Relaxed point defects in SnSb3S3Br5 (P1)

Each is one defect in a periodic cell, named by the atoms that it adds and removes. Nearby atoms may have rearranged, and its site needn't be the most stable one. Unless it was free, the lattice is the bulk crystal's, which may come from another functional.

Sn in place of one Br atom (Br19S12Sb12Sn5, charge -1), loosely relaxed in r2SCAN+rVV10:
48
Lattice="-8.4381 -8.0237 0.0273 -8.449 8.0343 0.0333 -0.0568 8.0252 -9.9051" pbc="T T T"
Br -1.529 8.078 -9.705
Sn -10.597 8.053 -9.629
Br -10.017 12.139 -9.573
Br -10.023 3.991 -9.543
Sn -7.297 4.141 -8.663
Sn -7.287 12.048 -8.687
Sn -7.347 0.065 -8.586
Sn -6.87 8.096 -8.602
Br -12.883 5.894 -8.169
Br -4.294 6.1 -8.218
Br -4.299 10.047 -8.213
Br -12.872 10.266 -8.159
Br -8.753 6.259 -7.057
Br -8.735 9.902 -7.053
Br -8.579 -1.953 -6.833
Br -8.594 2.026 -6.806
Sb -11.591 4.077 -6.361
Sb -3.147 4.162 -6.388
Sb -11.603 8.147 -6.388
Sb -11.563 0.1 -6.245
S -5.555 0.071 -5.647
S -5.517 4.172 -5.568
S -13.957 3.989 -5.541
S -5.497 8.097 -5.482
S -2.924 2.081 -4.681
S -11.367 6.103 -4.664
S -11.261 2.08 -4.555
S -2.824 6.082 -4.583
Sb -5.284 2.056 -3.865
Br -8.142 -4.325 -3.777
Sb -13.636 2.167 -3.759
Br -8.162 4.437 -3.756
Sb -5.198 6.007 -3.783
Sb -13.724 6.118 -3.835
Br -8.392 0.02 -3.466
Br -8.359 8.087 -3.472
Br -4.19 0.053 -2.096
Br -4.161 3.974 -2.018
Br -12.594 4.19 -1.996
Sb -9.112 -5.859 -1.794
Sb -9.136 5.971 -1.779
Br -12.559 0.052 -1.697
Sb -9.33 -1.889 -1.504
Sb -9.316 1.938 -1.529
S -7.002 -5.893 -0.676
S -7.015 6.017 -0.677
S -7.063 -1.885 -0.609
S -7.052 1.974 -0.624

Sn in place of one Br atom (Br19S12Sb12Sn5, charge -3), relaxed in r2SCAN+rVV10:
48
Lattice="-8.4381 -8.0237 0.0273 -8.449 8.0343 0.0333 -0.0568 8.0252 -9.9051" pbc="T T T"
Br -9.926 4.013 -9.629
Br -1.504 8.087 -9.626
Br -9.925 12.162 -9.624
Sn -10.277 8.081 -9.3
Sn -7.142 8.109 -8.964
Sn -15.729 8.106 -8.621
Sn -7.194 4.097 -8.504
Sn -7.197 12.107 -8.503
Br -4.369 5.99 -8.331
Br -4.376 10.191 -8.332
Br -12.803 6.041 -8.218
Br -12.801 10.147 -8.216
Br -8.613 6.005 -6.91
Br -8.607 10.185 -6.903
Br -8.61 -1.933 -6.824
Br -8.623 2.063 -6.821
Sb -3.181 8.11 -6.506
Sb -11.732 4.087 -6.309
Sb -3.293 4.105 -6.341
Sb -11.693 8.118 -6.213
S -5.677 8.098 -5.964
S -5.596 4.004 -5.598
S -14.036 4.16 -5.559
S -5.578 0.064 -5.525
S -11.421 1.901 -4.661
S -2.99 6.272 -4.697
S -2.904 2.095 -4.604
S -11.349 6.077 -4.575
Sb -5.329 6.602 -3.869
Sb -13.762 1.57 -3.844
Sb -5.272 2.187 -3.785
Sb -13.716 5.981 -3.747
Br -8.268 -4.179 -3.617
Br -8.272 4.309 -3.601
Br -8.385 8.095 -3.64
Br -8.306 0.066 -3.514
Br -12.564 4.021 -2.086
Br -4.124 4.144 -2.121
Br -4.1 0.062 -2.018
Sb -9.112 -5.872 -1.774
Sb -9.122 6.002 -1.761
Sb -9.229 -1.761 -1.432
Sb -9.219 1.874 -1.438
Br -12.134 0.069 -1.344
S -6.975 -5.982 -0.726
S -6.915 -1.996 -0.687
S -6.908 2.137 -0.698
S -6.981 6.123 -0.717

Sn in place of one Br atom (Br19S12Sb12Sn5, charge +2, atomic moments summing to 0.6 μB), loosely relaxed in r2SCAN+rVV10:
48
Lattice="-8.4381 -8.0237 0.0273 -8.449 8.0343 0.0333 -0.0568 8.0252 -9.9051" pbc="T T T"
Br -9.968 4.099 -9.76
Br -1.547 8.075 -9.664
Br -9.973 12.059 -9.737
Sn -10.89 8.097 -9.008
Sn -7.293 4.018 -8.721
Sn -7.298 12.153 -8.699
Sn -15.772 8.096 -8.612
Sn -6.799 8.092 -8.603
Br -12.783 6.076 -8.315
Br -12.804 10.104 -8.29
Br -4.24 6.062 -8.213
Br -4.242 10.096 -8.22
Br -8.856 6.341 -7.346
Br -8.817 9.853 -7.284
Br -8.641 -2.061 -6.891
Br -8.649 2.176 -6.895
Sb -3.151 8.102 -6.353
Sb -11.61 3.99 -6.293
Sb -3.164 4.181 -6.329
Sb -11.615 8.104 -5.95
S -5.548 0.055 -5.528
S -13.984 4.038 -5.519
S -5.54 4.112 -5.544
S -5.508 8.084 -5.538
S -11.297 2.073 -4.568
S -2.859 6.08 -4.598
S -2.888 2.11 -4.524
S -11.328 6.041 -4.5
Sb -13.668 2.109 -3.759
Sb -5.224 6.054 -3.776
Br -8.331 0.067 -3.689
Sb -5.276 2.096 -3.731
Sb -13.714 6.073 -3.688
Br -8.332 8.077 -3.564
Br -8.349 -4.015 -3.54
Br -8.355 4.104 -3.504
Br -4.14 0.047 -2.025
Br -4.182 4.035 -1.999
Br -12.613 4.103 -1.975
Br -12.46 0.052 -1.858
Sb -0.74 2.081 -1.764
Sb -9.105 -1.728 -1.696
Sb -9.112 1.848 -1.694
Sb -9.188 6.063 -1.71
S -7.006 -5.976 -0.71
S -6.951 -1.84 -0.736
S -6.961 1.951 -0.725
S -7.013 6.095 -0.692

Sn in place of one Br atom (Br19S12Sb12Sn5, charge +4, atomic moments summing to 0.7 μB), relaxed in r2SCAN+rVV10:
48
Lattice="-8.4381 -8.0237 0.0273 -8.449 8.0343 0.0333 -0.0568 8.0252 -9.9051" pbc="T T T"
Br -10.015 4.105 -9.586
Br -1.574 8.065 -9.615
Br -9.96 8.186 -9.584
Br -9.956 12.007 -9.578
Sn -7.285 7.856 -8.971
Sn -7.278 12.376 -8.923
Sn -7.248 0.171 -8.525
Sn -7.252 4 -8.525
Br -4.339 10.095 -8.375
Br -12.947 10.105 -8.261
Br -12.985 5.959 -8.183
Br -4.536 6.21 -8.22
Br -8.464 6.315 -6.959
Sn -6.622 10.094 -7
Br -8.468 -2.147 -6.947
Br -8.612 2.079 -6.83
Sb -3.384 4.117 -6.467
Sb -11.822 8.104 -6.434
Sb -11.63 0.07 -6.232
Sb -11.641 4.112 -6.24
S -5.674 0.074 -5.55
S -5.683 4.077 -5.547
S -13.997 3.953 -5.419
S -5.552 8.214 -5.447
S -2.932 2.077 -4.769
S -2.966 6.058 -4.671
S -11.407 6.128 -4.643
S -11.242 2.081 -4.533
Sb -5.287 2.08 -3.908
Sb -5.242 -1.788 -3.643
Sb -5.252 5.946 -3.632
Br -8.437 -3.899 -3.458
Br -8.455 -0.007 -3.541
Sb -13.516 2.079 -3.488
Br -8.449 4.154 -3.527
Br -8.443 8.046 -3.439
Br -4.151 0.007 -2.011
Br -4.159 4.135 -2.009
Br -12.532 -0.049 -1.905
Br -12.536 4.192 -1.909
Sb -9.326 -1.964 -1.774
Sb -9.325 6.11 -1.752
Sb -9.245 2.075 -1.727
Sb -9.264 -5.952 -1.537
S -7.076 -1.976 -0.785
S -7.011 2.058 -0.842
S -7.075 6.128 -0.771
S -7.054 -5.947 -0.664

Sn in place of one Br atom (Br19S12Sb12Sn5, charge -2, atomic moments summing to 0.6 μB), loosely relaxed in r2SCAN+rVV10:
48
Lattice="-8.4381 -8.0237 0.0273 -8.449 8.0343 0.0333 -0.0568 8.0252 -9.9051" pbc="T T T"
Br -9.91 4.078 -9.672
Br -9.913 12.108 -9.681
Br -1.491 8.09 -9.618
Sn -10.43 8.101 -9.195
Sn -7.142 8.101 -8.922
Sn -15.702 8.101 -8.664
Sn -7.225 4.051 -8.463
Sn -7.226 12.143 -8.495
Br -4.348 5.986 -8.33
Br -4.364 10.19 -8.336
Br -12.752 6.054 -8.238
Br -12.737 10.129 -8.235
Br -8.609 -1.953 -6.851
Br -8.652 6.033 -6.925
Br -8.661 10.159 -6.925
Br -8.62 2.089 -6.835
Sb -3.206 8.107 -6.521
Sb -11.741 4.065 -6.304
Sb -3.285 4.123 -6.336
Sb -11.667 8.108 -6.092
S -5.694 8.098 -5.966
S -5.596 3.99 -5.618
S -14.05 4.166 -5.579
S -5.561 0.061 -5.504
S -11.445 1.899 -4.662
S -3.009 6.272 -4.697
S -2.888 2.106 -4.57
S -11.337 6.054 -4.541
Sb -5.352 6.593 -3.876
Sb -13.788 1.569 -3.845
Sb -5.254 2.202 -3.772
Sb -13.704 5.953 -3.735
Br -8.338 -4.104 -3.567
Br -8.316 0.063 -3.612
Br -8.328 4.252 -3.557
Br -8.395 8.101 -3.615
Br -12.567 4.001 -2.086
Br -4.123 4.163 -2.126
Br -4.079 0.057 -2.03
Sb -9.142 -5.868 -1.738
Sb -9.149 6.014 -1.742
Sb -9.097 -1.645 -1.5
Sb -9.112 1.784 -1.517
Br -12.136 0.068 -1.329
S -6.985 -5.965 -0.721
S -6.854 -1.954 -0.711
S -6.865 2.091 -0.726
S -6.99 6.109 -0.717

Sn in place of one S atom (Br20S11Sb12Sn5, charge -2), loosely relaxed in r2SCAN+rVV10:
48
Lattice="-8.4381 -8.0237 0.0273 -8.449 8.0343 0.0333 -0.0568 8.0252 -9.9051" pbc="T T T"
Br -9.961 4.061 -9.566
Br -10.054 8.077 -9.604
Br -1.526 8.093 -9.592
Br -10.06 12.115 -9.604
Sn -7.09 4.025 -8.581
Sn -15.535 8.154 -8.552
Sn -7.153 8.027 -8.547
Sn -7.152 12.174 -8.539
Br -13.005 5.864 -8.371
Br -4.568 6.308 -8.402
Br -4.403 10.095 -8.376
Br -12.844 10.101 -8.259
Br -8.497 -1.936 -6.834
Br -8.479 2.065 -6.838
Br -8.511 6.071 -6.83
Br -8.625 10.106 -6.817
Sb -11.731 4.115 -6.453
Sb -3.291 8.078 -6.487
Sb -3.043 4.038 -6.329
Sb -11.49 8.156 -6.314
S -5.475 0.098 -5.631
S -14.044 4.037 -5.6
S -5.48 4.045 -5.625
S -5.601 8.134 -5.624
S -11.356 2.075 -4.722
S -11.355 6.039 -4.7
S -2.912 6.142 -4.724
Sn -2.646 2.073 -4.274
Sb -5.469 2.07 -3.934
Sb -13.681 2.078 -3.848
Sb -5.237 6.02 -3.838
Sb -13.681 6.159 -3.815
Br -8.454 0.011 -3.482
Br -8.46 4.133 -3.48
Br -8.241 -3.905 -3.407
Br -8.253 8.052 -3.406
Br -12.598 0.05 -2.067
Br -12.6 4.097 -2.071
Br -4.178 -0.132 -2.002
Br -4.184 4.261 -1.996
Sb -9.126 -5.959 -1.63
Sb -9.248 -1.912 -1.599
Sb -9.189 2.074 -1.611
Sb -9.254 6.057 -1.593
S -7.065 -1.912 -0.667
S -7.035 2.067 -0.694
S -7.068 6.055 -0.667
S -6.873 -5.957 -0.644

Sn in place of one S atom (Br20S11Sb12Sn5, charge -1, atomic moments summing to 0.6 μB), loosely relaxed in r2SCAN+rVV10:
48
Lattice="-8.4381 -8.0237 0.0273 -8.449 8.0343 0.0333 -0.0568 8.0252 -9.9051" pbc="T T T"
Br -9.964 4.053 -9.577
Br -10.061 8.088 -9.578
Br -1.523 8.099 -9.609
Br -10.066 12.101 -9.575
Sn -7.202 8.047 -8.559
Sn -7.112 4.056 -8.544
Sn -15.555 8.119 -8.516
Sn -7.203 12.149 -8.549
Br -12.997 5.808 -8.39
Br -4.562 6.365 -8.417
Br -4.41 10.096 -8.337
Br -12.864 10.101 -8.225
Br -8.554 -1.936 -6.841
Br -8.471 2.065 -6.835
Br -8.567 6.069 -6.838
Br -8.694 10.097 -6.707
Sb -3.292 8.109 -6.481
Sb -11.733 4.087 -6.449
Sb -3.136 4.141 -6.35
Sb -11.584 8.054 -6.326
S -5.553 0.005 -5.691
S -5.556 4.14 -5.691
S -14.045 4.042 -5.556
S -5.602 8.131 -5.58
S -11.355 2.076 -4.689
S -11.358 6.029 -4.691
S -2.911 6.153 -4.718
Sn -2.431 2.08 -4.412
Sb -5.397 2.076 -4.127
Sb -13.679 2.08 -3.824
Sb -13.677 6.12 -3.767
Sb -5.231 6.064 -3.795
Br -8.43 0.038 -3.479
Br -8.434 4.102 -3.478
Br -8.22 -3.859 -3.379
Br -8.232 8.005 -3.378
Br -4.115 0.027 -2.126
Br -4.118 4.105 -2.123
Br -12.589 0.008 -2.025
Br -12.59 4.138 -2.027
Sb -9.081 -5.957 -1.572
Sb -9.225 -1.891 -1.595
Sb -9.187 2.072 -1.609
Sb -9.229 6.032 -1.592
S -7.043 -1.868 -0.653
S -7.025 2.069 -0.694
S -7.045 6.008 -0.652
S -6.873 -5.958 -0.622

Sn in place of one Sb atom (Br20S12Sb11Sn5, charge +1), relaxed in r2SCAN+rVV10:
48
Lattice="-8.4381 -8.0237 0.0273 -8.449 8.0343 0.0333 -0.0568 8.0252 -9.9051" pbc="T T T"
Br -10.358 4.15 -9.621
Br -1.507 8.042 -9.595
Br -9.924 8.082 -9.594
Br -9.965 12.088 -9.568
Sn -7.883 4.038 -8.919
Sn -15.611 8.087 -8.614
Sn -7.092 8.281 -8.581
Sn -7.182 12.203 -8.507
Br -4.453 10.039 -8.278
Br -4.355 6.015 -8.216
Br -12.9 6.141 -8.222
Br -12.785 10.126 -8.18
Br -8.437 2.294 -6.957
Br -8.282 5.786 -6.997
Br -8.555 -1.909 -6.844
Br -8.508 10.027 -6.826
Sb -3.19 4.106 -6.386
Sb -3.255 8.068 -6.418
Sb -11.708 8.163 -6.41
Sb -11.698 4.099 -6.322
S -5.565 0.061 -5.563
S -5.52 4.059 -5.557
S -5.576 8.085 -5.573
S -14.025 4.085 -5.532
S -2.865 2.04 -4.672
S -11.316 2.079 -4.654
S -11.302 6.067 -4.657
S -2.893 6.123 -4.661
Sb -13.642 2.076 -3.761
Sb -5.209 2.071 -3.826
Sb -13.63 6.084 -3.78
Sb -5.248 6.092 -3.834
Br -8.42 -3.851 -3.567
Br -8.299 8.048 -3.457
Br -8.273 -0.025 -3.41
Br -8.351 4.071 -3.427
Br -4.167 4.082 -2.067
Br -4.126 0.01 -2
Br -12.593 0.105 -1.988
Br -12.546 4.049 -2.016
Sb -9.254 -1.952 -1.819
Sn -1.08 2.017 -1.848
Sb -9.187 6.122 -1.63
Sb -9.211 2.105 -1.529
S -7.001 2.121 -0.651
S -7.008 6.103 -0.656
S -7.116 -2.144 -0.606
S -7.146 -5.762 -0.541

Sn in place of one Sb atom (Br20S12Sb11Sn5, charge -1), relaxed in r2SCAN+rVV10:
48
Lattice="-8.4381 -8.0237 0.0273 -8.449 8.0343 0.0333 -0.0568 8.0252 -9.9051" pbc="T T T"
Br -10.009 4.176 -9.575
Br -1.565 7.979 -9.602
Br -9.998 8.106 -9.594
Br -10.001 12.083 -9.593
Sn -7.259 3.987 -8.731
Sn -15.703 8.198 -8.694
Sn -7.287 8.053 -8.526
Sn -7.288 12.154 -8.526
Br -12.824 6.085 -8.208
Br -4.379 6.07 -8.24
Br -12.823 10.096 -8.209
Br -4.358 10.091 -8.248
Br -8.653 2.069 -6.877
Br -8.644 -2.01 -6.825
Br -8.647 6.142 -6.82
Br -8.592 10.095 -6.809
Sb -11.661 4.109 -6.371
Sb -3.211 4.121 -6.406
Sb -11.658 8.108 -6.374
Sb -3.217 8.121 -6.398
S -5.557 0.068 -5.57
S -5.56 4.076 -5.57
S -5.565 8.091 -5.57
S -14.01 4.087 -5.542
S -2.883 2.073 -4.686
S -2.902 6.095 -4.669
S -11.355 2.081 -4.635
S -11.345 6.09 -4.639
Sb -13.692 2.09 -3.759
Sb -5.218 2.085 -3.813
Sb -13.69 6.103 -3.798
Sb -5.249 6.096 -3.829
Br -8.345 -3.856 -3.524
Br -8.36 0.086 -3.515
Br -8.365 4.057 -3.512
Br -8.346 7.998 -3.517
Br -4.129 0.04 -2.039
Br -12.582 0.076 -2.01
Br -12.584 4.061 -2.006
Br -4.128 4.086 -2.038
Sn -0.971 2.065 -1.75
Sb -9.169 -1.977 -1.683
Sb -9.173 6.118 -1.678
Sb -9.155 2.071 -1.632
S -7.081 -5.956 -0.673
S -7.009 -1.935 -0.698
S -7.005 2.069 -0.659
S -7.014 6.078 -0.693

Sn in place of one Sb atom (Br20S12Sb11Sn5, charge +2, atomic moments summing to 0.7 μB), relaxed in r2SCAN+rVV10:
48
Lattice="-8.4381 -8.0237 0.0273 -8.449 8.0343 0.0333 -0.0568 8.0252 -9.9051" pbc="T T T"
Br -10.344 4.084 -9.59
Br -9.915 8.071 -9.562
Br -1.596 8.061 -9.615
Br -9.936 12.125 -9.551
Sn -7.874 3.989 -8.891
Sn -15.859 8.089 -8.777
Sn -7.072 8.264 -8.542
Sn -7.098 12.137 -8.502
Br -4.512 10.047 -8.289
Br -4.363 6.009 -8.215
Br -12.934 6.214 -8.24
Br -12.788 10.121 -8.169
Br -8.321 2.175 -6.951
Br -8.293 5.706 -6.967
Br -8.427 -1.716 -6.896
Br -8.461 10.085 -6.84
Sb -3.196 4.103 -6.407
Sb -11.721 8.149 -6.438
Sb -3.268 8.071 -6.427
Sb -11.707 4.11 -6.31
S -5.558 0.076 -5.55
S -5.576 8.086 -5.567
S -14.033 4.102 -5.524
S -5.507 4.062 -5.548
S -2.852 2.049 -4.678
S -11.304 2.096 -4.665
S -11.299 6.061 -4.66
S -2.863 6.137 -4.681
Sb -5.191 2.072 -3.828
Sb -13.626 6.087 -3.778
Sb -5.209 6.101 -3.835
Sb -13.623 2.08 -3.746
Br -8.409 -3.862 -3.565
Br -8.347 8.035 -3.5
Br -8.32 4.109 -3.372
Br -8.26 -0.037 -3.323
Br -4.105 0.02 -1.995
Br -12.554 0.122 -2
Sn -1.186 2.035 -2.001
Br -12.547 4.043 -1.999
Br -4.143 4.107 -2.045
Sb -9.263 -1.971 -1.77
Sb -9.245 6.107 -1.698
Sb -9.23 2.099 -1.465
S -7.043 6.194 -0.656
S -7.11 -2.224 -0.579
S -7.002 2.121 -0.602
S -7.132 -5.851 -0.524
